Relaxed structures from a DFT study of Ni on Ge's site at the 90° Shockley partial in Ge (Fd-3m)

They can include metastable forms and reference structures, such as a clean host or a free molecule. Learned potentials proposed many of the starting structures, and made any amorphous part.

The defect in the dipole's cell (Ge575Ni), relaxed in r2SCAN:
576
Lattice="19.6782 -19.7375 0.0104 21.9969 19.7375 -0.0297 0 0 16.0607" pbc="T T T"
Ge 20.501 -16.853 0.026
Ge 22.784 -16.015 0.019
Ge 15.724 -13.576 0.021
Ge 22.696 -13.555 0.011
Ge 18.045 -12.743 0.019
Ge 24.976 -12.685 0.005
Ge 11.009 -10.302 0.02
Ge 18.017 -10.274 0.012
Ge 24.953 -10.24 -0.002
Ge 20.341 -9.451 0.006
Ge 20.375 -6.987 0.004
Ge 15.732 -6.159 0.002
Ge 22.701 -6.162 -0.004
Ge 29.599 -6.158 -0.008
Ge 8.612 -6.146 0.013
Ge 36.293 -3.769 0.01
Ge 8.527 -3.668 0.002
Ge 15.836 -3.688 0
Ge 22.813 -3.7 -0.005
Ge 3.825 -2.879 0.028
Ge 18.21 -2.877 -0.003
Ge 18.53 -0.424 0.004
Ge 38.236 -0.441 0.027
Ge 35.871 0.346 0.016
Ge 1.121 0.416 0.047
Ge 35.499 2.81 0.023
Ge 7.671 2.92 -0.003
Ge 21.157 2.871 -0.005
Ge 14.358 3.023 0.012
Ge 30.634 3.557 0.048
Ge 23.506 3.699 -0.006
Ge 37.809 3.692 0.006
Ge 16.661 3.77 -0.002
Ge 30.66 6.071 0.02
Ge 16.719 6.208 0.001
Ge 23.611 6.161 -0.005
Ge 33.001 6.927 -0.001
Ge 19.026 7.01 -0.005
Ge 25.954 6.969 -0.001
Ge 25.983 9.439 -0.002
Ge 19.044 9.458 0.001
Ge 14.45 10.269 0.016
Ge 21.349 10.283 -0.006
Ge 28.318 10.251 0.012
Ge 14.419 12.707 0.049
Ge 21.311 12.741 -0.003
Ge 28.291 12.733 0
Ge 16.705 13.53 0.001
Ge 23.616 13.563 -0.006
Ge 23.518 16.024 -0.003
Ge 18.873 16.838 0.009
Ge 31.924 -2.717 0.061
Ge 3.488 -0.414 0.091
Ge 7.949 0.45 0.076
Ge 13.926 0.644 0.271
Ni 32.697 -0.575 0.647
Ge 11.605 0.651 1.304
Ge 11.042 3.005 1.84
Ge 12.198 -6.085 1.946
Ge 12.234 -3.578 1.876
Ge 28.996 -0.493 1.914
Ge 24.367 0.402 1.92
Ge 8.716 7.075 1.933
Ge 17.038 -16.854 2.035
Ge 19.334 -16.015 2.033
Ge 19.232 -13.557 2.023
Ge 26.124 -13.522 1.997
Ge 14.512 -12.788 2.029
Ge 21.535 -12.73 2.016
Ge 14.506 -10.293 2.016
Ge 21.503 -10.272 2.01
Ge 28.377 -10.238 1.974
Ge 16.843 -9.459 2.022
Ge 30.689 -9.479 1.991
Ge 9.84 -9.442 2.029
Ge 23.807 -9.436 2.007
Ge 30.681 -7.054 1.991
Ge 16.878 -6.98 2.021
Ge 23.84 -6.985 2.001
Ge 9.844 -6.93 2.015
Ge 19.224 -6.166 2.014
Ge 26.152 -6.167 1.989
Ge 5.031 -3.69 2.04
Ge 19.333 -3.699 2.015
Ge 26.254 -3.717 1.984
Ge 21.684 -2.872 1.999
Ge 28.575 -2.926 2.003
Ge 7.353 -2.827 2.047
Ge 14.679 -2.815 1.985
Ge 34.646 -0.585 1.973
Ge 21.986 -0.419 1.98
Ge 17.495 0.426 2.032
Ge 39.352 0.42 2.009
Ge 4.262 2.888 2.02
Ge 17.72 2.884 2.009
Ge 24.668 2.856 1.986
Ge 27.064 3.634 1.981
Ge 34.199 3.553 2.019
Ge 20.043 3.707 2.004
Ge 6.507 3.772 1.981
Ge 13.271 3.902 1.993
Ge 27.132 6.117 1.992
Ge 34.171 6.066 2.008
Ge 20.146 6.164 2.002
Ge 13.297 6.308 2.004
Ge 29.496 6.906 2.038
Ge 15.605 7.044 2.007
Ge 22.466 6.994 2
Ge 29.511 9.416 2.017
Ge 15.605 9.474 2.017
Ge 22.498 9.456 2.003
Ge 17.901 10.286 2.007
Ge 24.821 10.277 2.003
Ge 17.859 12.729 2.01
Ge 24.793 12.745 2.005
Ge 20.147 13.557 2.006
Ge 27.115 13.576 2.006
Ge 20.044 16.008 2.005
Ge 22.323 16.848 2.002
Ge 22.005 19.31 2.014
Ge 32.94 -6.193 2.055
Ge 32.907 -3.73 2.092
Ge 35.201 -2.968 2.05
Ge 15.179 -0.382 2.081
Ge 4.664 0.435 2.096
Ge 31.794 2.699 2.077
Ge 7.08 -0.355 2.201
Ge 31.402 0.201 2.375
Ge 11.74 -0.355 3.608
Ge 11.129 -2.765 3.911
Ge 25.422 -0.431 3.943
Ge 27.768 0.356 3.874
Ge 35.818 0.379 3.918
Ge 9.885 3.857 3.861
Ge 9.871 6.283 3.917
Ge 20.508 -16.85 4.041
Ge 22.788 -16.009 4.037
Ge 15.735 -13.574 4.032
Ge 22.689 -13.558 4.025
Ge 18.054 -12.743 4.03
Ge 24.976 -12.726 4.016
Ge 11.007 -10.304 4.034
Ge 18.026 -10.277 4.024
Ge 24.94 -10.281 4.011
Ge 20.348 -9.454 4.018
Ge 27.232 -9.461 3.992
Ge 13.336 -9.429 4.014
Ge 20.383 -6.992 4.014
Ge 27.238 -7.033 3.999
Ge 13.352 -6.923 3.989
Ge 29.547 -6.299 4.003
Ge 22.705 -6.161 4.007
Ge 8.682 -6.059 4.034
Ge 15.715 -6.129 4.026
Ge 29.58 -3.895 4.008
Ge 22.816 -3.703 3.999
Ge 15.791 -3.646 4.032
Ge 8.668 -3.535 4.027
Ge 3.797 -2.888 4.038
Ge 18.187 -2.86 4.023
Ge 25.144 -2.882 3.986
Ge 3.468 -0.423 4.045
Ge 38.208 -0.434 3.983
Ge 1.138 0.424 4.026
Ge 20.884 0.417 4.02
Ge 28.193 2.794 4.015
Ge 35.504 2.842 4.011
Ge 14.293 2.912 3.977
Ge 21.169 2.872 4.006
Ge 7.619 3.019 4.016
Ge 16.606 3.716 4.011
Ge 23.519 3.696 3.992
Ge 37.82 3.697 4.008
Ge 16.697 6.171 4.012
Ge 23.623 6.164 4
Ge 33.002 6.923 4.02
Ge 19.008 6.986 4.007
Ge 25.969 6.974 3.995
Ge 12.158 7.08 4.007
Ge 19.034 9.438 4.008
Ge 12.149 9.502 4.01
Ge 26.002 9.455 4.003
Ge 14.452 10.282 4.017
Ge 21.338 10.271 4.011
Ge 28.341 10.288 4.013
Ge 14.428 12.717 4.035
Ge 21.303 12.728 4.012
Ge 28.338 12.787 4.008
Ge 16.716 13.528 4.028
Ge 23.606 13.553 4.009
Ge 23.499 16.011 4.008
Ge 18.895 16.848 4.014
Ge 36.327 -3.772 4.055
Ge 18.508 -0.407 4.078
Ge 14.035 0.448 4.06
Ge 30.644 3.513 4.116
Ge 30.661 6.042 4.064
Ge 31.805 -2.99 4.177
Ge 8.045 0.629 4.304
Ge 31.278 -0.641 4.75
Ge 10.356 0.641 5.344
Ge 28.947 -0.64 5.746
Ge 10.921 2.984 5.869
Ge 19.323 -16.025 6.05
Ge 19.225 -13.565 6.042
Ge 26.121 -13.51 6.038
Ge 14.556 -12.739 6.038
Ge 21.529 -12.74 6.036
Ge 14.529 -10.261 6.02
Ge 21.494 -10.282 6.03
Ge 28.384 -10.256 5.994
Ge 23.797 -9.454 6.018
Ge 30.683 -9.457 6.029
Ge 9.837 -9.447 6.042
Ge 16.862 -9.444 6.028
Ge 16.894 -6.974 6.022
Ge 23.82 -7.006 6.017
Ge 30.681 -7.036 6.034
Ge 9.842 -6.94 6.038
Ge 19.236 -6.163 6.02
Ge 26.125 -6.2 6.007
Ge 12.191 -6.091 6.013
Ge 26.191 -3.763 6.005
Ge 5.013 -3.712 6.035
Ge 19.349 -3.701 6.015
Ge 12.22 -3.587 5.986
Ge 28.494 -3.017 5.988
Ge 21.699 -2.871 6.007
Ge 35.18 -2.918 6.045
Ge 7.315 -2.823 6.024
Ge 22.012 -0.42 6.01
Ge 34.931 -0.446 6.011
Ge 24.359 0.416 5.974
Ge 39.365 0.415 5.986
Ge 4.266 2.899 6.035
Ge 17.705 2.879 6.021
Ge 24.648 2.871 6.005
Ge 13.231 3.747 5.992
Ge 20.039 3.699 6.01
Ge 27.024 3.672 5.999
Ge 34.318 3.67 6.045
Ge 6.516 3.793 6.045
Ge 27.116 6.144 6.01
Ge 34.233 6.144 6.026
Ge 13.265 6.194 5.998
Ge 20.143 6.161 6.013
Ge 29.474 6.939 6.038
Ge 8.73 7.049 5.953
Ge 15.569 7.005 6.014
Ge 22.468 6.983 6.01
Ge 15.586 9.45 6.023
Ge 22.498 9.445 6.015
Ge 29.502 9.435 6.023
Ge 17.894 10.25 6.017
Ge 24.82 10.263 6.012
Ge 17.865 12.69 6.019
Ge 24.787 12.731 6.013
Ge 20.145 13.556 6.018
Ge 27.106 13.557 6.015
Ge 20.054 16.013 6.022
Ge 22.337 16.851 6.02
Ge 22.045 19.319 6.009
Ge 17.022 -16.86 6.052
Ge 32.98 -6.26 6.075
Ge 32.961 -3.841 6.129
Ge 14.634 -2.813 6.065
Ge 6.798 -0.384 6.134
Ge 4.492 0.431 6.079
Ge 17.325 0.433 6.088
Ge 32.002 2.788 6.141
Ge 14.897 -0.344 6.199
Ge 32.651 0.386 6.458
Ge 10.224 -0.389 7.624
Ge 27.94 0.343 7.827
Ge 10.85 -2.802 7.919
Ge 25.521 -0.432 7.941
Ge 9.887 3.842 7.91
Ge 22.693 -13.559 8.044
Ge 24.972 -12.692 8.037
Ge 18.022 -10.268 8.043
Ge 24.946 -10.25 8.03
Ge 13.345 -9.454 8.029
Ge 20.343 -9.448 8.037
Ge 27.247 -9.432 8.002
Ge 13.378 -6.965 8.003
Ge 20.375 -6.985 8.034
Ge 27.269 -6.992 8.014
Ge 15.733 -6.157 8.032
Ge 22.7 -6.161 8.026
Ge 29.576 -6.191 8.035
Ge 8.611 -6.146 8.044
Ge 36.325 -3.797 8.024
Ge 8.525 -3.668 8.033
Ge 15.837 -3.687 8.029
Ge 22.807 -3.699 8.023
Ge 29.612 -3.746 8.038
Ge 18.211 -2.876 8.024
Ge 25.139 -2.876 8.009
Ge 18.533 -0.423 8.027
Ge 38.346 -0.436 8.023
Ge 20.872 0.418 7.998
Ge 36.044 0.381 7.992
Ge 28.209 2.809 7.976
Ge 7.67 2.918 8.028
Ge 21.157 2.871 8.02
Ge 14.358 3.023 8.041
Ge 23.506 3.698 8.014
Ge 37.828 3.707 8.044
Ge 16.66 3.775 8.025
Ge 30.652 6.083 8.041
Ge 16.717 6.214 8.026
Ge 23.612 6.16 8.021
Ge 9.863 6.264 7.962
Ge 32.999 6.934 8.029
Ge 12.162 7.038 8.002
Ge 19.027 7.007 8.024
Ge 25.955 6.968 8.021
Ge 25.982 9.438 8.025
Ge 12.158 9.458 8.007
Ge 19.045 9.454 8.029
Ge 28.318 10.247 8.037
Ge 14.457 10.255 8.042
Ge 21.349 10.281 8.023
Ge 21.312 12.738 8.026
Ge 28.29 12.73 8.028
Ge 16.721 13.506 8.019
Ge 23.617 13.562 8.024
Ge 23.519 16.023 8.028
Ge 18.896 16.834 8.03
Ge 20.502 -16.855 8.06
Ge 22.783 -16.017 8.052
Ge 15.735 -13.564 8.053
Ge 18.053 -12.736 8.051
Ge 11.008 -10.298 8.052
Ge 3.826 -2.88 8.059
Ge 3.491 -0.416 8.128
Ge 1.126 0.415 8.089
Ge 7.943 0.448 8.109
Ge 35.526 2.82 8.056
Ge 30.621 3.583 8.062
Ge 14.435 12.684 8.072
Ge 31.922 -2.986 8.164
Ge 13.928 0.644 8.301
Ge 32.496 -0.652 8.713
Ge 11.606 0.651 9.334
Ge 34.783 -0.64 9.805
Ge 12.235 -3.577 9.907
Ge 24.336 0.407 9.949
Ge 11.043 3.004 9.87
Ge 26.121 -13.528 10.028
Ge 21.533 -12.733 10.049
Ge 14.501 -10.3 10.046
Ge 21.5 -10.275 10.041
Ge 28.374 -10.25 10.005
Ge 30.687 -9.496 10.022
Ge 23.803 -9.439 10.038
Ge 30.68 -7.079 10.025
Ge 23.832 -6.987 10.033
Ge 9.844 -6.93 10.047
Ge 19.22 -6.169 10.044
Ge 26.141 -6.169 10.021
Ge 12.198 -6.084 9.977
Ge 19.328 -3.7 10.044
Ge 26.234 -3.716 10.019
Ge 35.219 -3.03 10.05
Ge 21.677 -2.874 10.028
Ge 14.681 -2.814 10.015
Ge 21.967 -0.419 10.008
Ge 28.793 -0.45 9.96
Ge 17.721 2.888 10.037
Ge 24.656 2.859 10.013
Ge 34.168 3.524 10.047
Ge 27.047 3.645 10.005
Ge 20.046 3.706 10.033
Ge 6.505 3.767 10.013
Ge 13.272 3.9 10.023
Ge 34.158 6.047 10.033
Ge 27.127 6.125 10.021
Ge 20.146 6.164 10.033
Ge 13.299 6.306 10.034
Ge 15.607 7.041 10.04
Ge 22.468 6.992 10.03
Ge 8.713 7.066 9.964
Ge 29.508 9.417 10.047
Ge 22.498 9.455 10.034
Ge 17.904 10.28 10.037
Ge 24.821 10.275 10.033
Ge 17.865 12.722 10.04
Ge 24.792 12.743 10.037
Ge 20.151 13.556 10.037
Ge 27.114 13.573 10.037
Ge 20.049 16.006 10.037
Ge 22.327 16.846 10.036
Ge 17.04 -16.858 10.073
Ge 19.334 -16.018 10.068
Ge 19.23 -13.56 10.056
Ge 14.502 -12.798 10.058
Ge 16.839 -9.464 10.052
Ge 9.838 -9.442 10.061
Ge 16.875 -6.983 10.052
Ge 32.969 -6.29 10.114
Ge 5.029 -3.692 10.074
Ge 28.545 -2.914 10.051
Ge 7.351 -2.828 10.08
Ge 15.185 -0.381 10.111
Ge 4.657 0.432 10.136
Ge 17.502 0.428 10.06
Ge 39.353 0.415 10.061
Ge 31.704 2.764 10.139
Ge 4.26 2.885 10.053
Ge 29.49 6.91 10.067
Ge 15.609 9.47 10.051
Ge 22.005 19.307 10.059
Ge 32.955 -3.873 10.164
Ge 7.075 -0.357 10.236
Ge 31.083 0.358 10.393
Ge 11.744 -0.355 11.638
Ge 11.131 -2.764 11.942
Ge 35.712 0.332 11.927
Ge 27.651 0.384 11.936
Ge 9.886 3.855 11.892
Ge 9.871 6.279 11.948
Ge 24.973 -12.73 12.046
Ge 24.935 -10.286 12.041
Ge 20.339 -9.462 12.049
Ge 27.227 -9.468 12.02
Ge 13.332 -9.435 12.045
Ge 20.375 -6.999 12.045
Ge 27.229 -7.041 12.027
Ge 13.351 -6.927 12.019
Ge 29.537 -6.31 12.026
Ge 22.694 -6.166 12.039
Ge 29.565 -3.907 12.033
Ge 22.799 -3.709 12.031
Ge 25.12 -2.884 12.02
Ge 25.344 -0.427 11.995
Ge 38.139 -0.445 12.007
Ge 35.47 2.805 12.034
Ge 14.296 2.912 12.008
Ge 21.169 2.872 12.039
Ge 7.62 3.017 12.047
Ge 16.608 3.716 12.043
Ge 23.519 3.696 12.028
Ge 37.794 3.674 12.037
Ge 16.698 6.171 12.045
Ge 23.623 6.164 12.034
Ge 32.992 6.912 12.05
Ge 19.009 6.988 12.04
Ge 25.97 6.973 12.031
Ge 12.159 7.073 12.039
Ge 19.033 9.44 12.044
Ge 12.152 9.493 12.041
Ge 26.001 9.454 12.036
Ge 21.338 10.271 12.044
Ge 28.341 10.286 12.047
Ge 21.3 12.729 12.048
Ge 28.338 12.786 12.041
Ge 23.604 13.553 12.043
Ge 23.495 16.011 12.045
Ge 18.895 16.847 12.044
Ge 20.506 -16.854 12.076
Ge 22.785 -16.012 12.07
Ge 15.718 -13.594 12.061
Ge 22.686 -13.561 12.057
Ge 18.04 -12.756 12.061
Ge 11.004 -10.312 12.064
Ge 18.017 -10.288 12.055
Ge 8.682 -6.059 12.065
Ge 15.713 -6.131 12.057
Ge 36.333 -3.779 12.081
Ge 15.791 -3.647 12.063
Ge 8.669 -3.535 12.058
Ge 3.794 -2.889 12.073
Ge 18.186 -2.861 12.054
Ge 3.457 -0.425 12.088
Ge 18.509 -0.406 12.112
Ge 1.121 0.419 12.077
Ge 14.04 0.449 12.09
Ge 20.885 0.416 12.059
Ge 28.154 2.812 12.05
Ge 30.642 6.062 12.112
Ge 14.461 10.254 12.067
Ge 14.443 12.679 12.099
Ge 16.718 13.52 12.057
Ge 31.798 -3.021 12.17
Ge 30.595 3.549 12.183
Ge 8.048 0.628 12.335
Ge 31.227 -0.665 12.653
Ge 10.36 0.641 13.373
Ge 28.918 -0.645 13.724
Ge 10.923 2.983 13.9
Ge 14.516 -10.281 14.05
Ge 28.383 -10.254 14.023
Ge 23.793 -9.458 14.048
Ge 23.814 -7.011 14.047
Ge 26.118 -6.203 14.033
Ge 12.191 -6.092 14.043
Ge 26.178 -3.768 14.03
Ge 19.344 -3.706 14.049
Ge 12.221 -3.587 14.016
Ge 28.477 -3.02 14.008
Ge 21.693 -2.874 14.044
Ge 34.802 -0.494 14.049
Ge 24.344 0.417 14.042
Ge 39.28 0.398 14.036
Ge 24.643 2.871 14.047
Ge 13.233 3.746 14.025
Ge 20.04 3.699 14.044
Ge 13.267 6.193 14.031
Ge 20.143 6.161 14.047
Ge 8.73 7.049 13.983
Ge 22.469 6.983 14.043
Ge 22.498 9.446 14.047
Ge 24.821 10.263 14.046
Ge 24.787 12.731 14.046
Ge 27.107 13.557 14.047
Ge 17.004 -16.87 14.081
Ge 19.31 -16.034 14.079
Ge 19.217 -13.573 14.072
Ge 26.121 -13.509 14.068
Ge 14.532 -12.769 14.067
Ge 21.522 -12.745 14.066
Ge 21.489 -10.288 14.06
Ge 16.851 -9.457 14.059
Ge 30.683 -9.461 14.056
Ge 9.837 -9.449 14.072
Ge 16.887 -6.984 14.053
Ge 30.677 -7.037 14.057
Ge 9.843 -6.941 14.068
Ge 32.968 -6.251 14.111
Ge 19.23 -6.17 14.052
Ge 5.014 -3.713 14.066
Ge 35.161 -2.939 14.06
Ge 7.316 -2.824 14.055
Ge 14.635 -2.813 14.096
Ge 22.002 -0.422 14.06
Ge 4.497 0.432 14.109
Ge 17.326 0.432 14.121
Ge 4.268 2.9 14.065
Ge 17.707 2.878 14.054
Ge 34.267 3.604 14.073
Ge 27.017 3.673 14.051
Ge 6.518 3.793 14.075
Ge 27.114 6.145 14.052
Ge 34.203 6.099 14.053
Ge 29.47 6.946 14.087
Ge 15.572 6.997 14.054
Ge 15.59 9.439 14.071
Ge 29.5 9.439 14.063
Ge 17.891 10.258 14.054
Ge 17.857 12.702 14.061
Ge 20.139 13.56 14.054
Ge 20.042 16.018 14.061
Ge 22.326 16.852 14.056
Ge 21.992 19.316 14.051
Ge 32.923 -3.819 14.167
Ge 6.801 -0.384 14.165
Ge 14.899 -0.344 14.23
Ge 31.936 2.698 14.181
Ge 32.463 0.206 14.52
Ge 10.227 -0.389 15.653
Ge 10.851 -2.803 15.949
Ge 28.021 0.317 15.872
Ge 9.888 3.844 15.941
Ge 27.258 -9.415 16.03
Ge 13.378 -6.967 16.033
Ge 27.285 -6.968 16.038
Ge 29.669 -3.693 16.035
Ge 25.148 -2.876 16.041
Ge 25.569 -0.436 15.983
Ge 20.867 0.418 16.043
Ge 28.225 2.793 16.016
Ge 9.863 6.267 15.992
Ge 12.162 7.042 16.033
Ge 12.155 9.465 16.039
Ge 13.344 -9.457 16.059
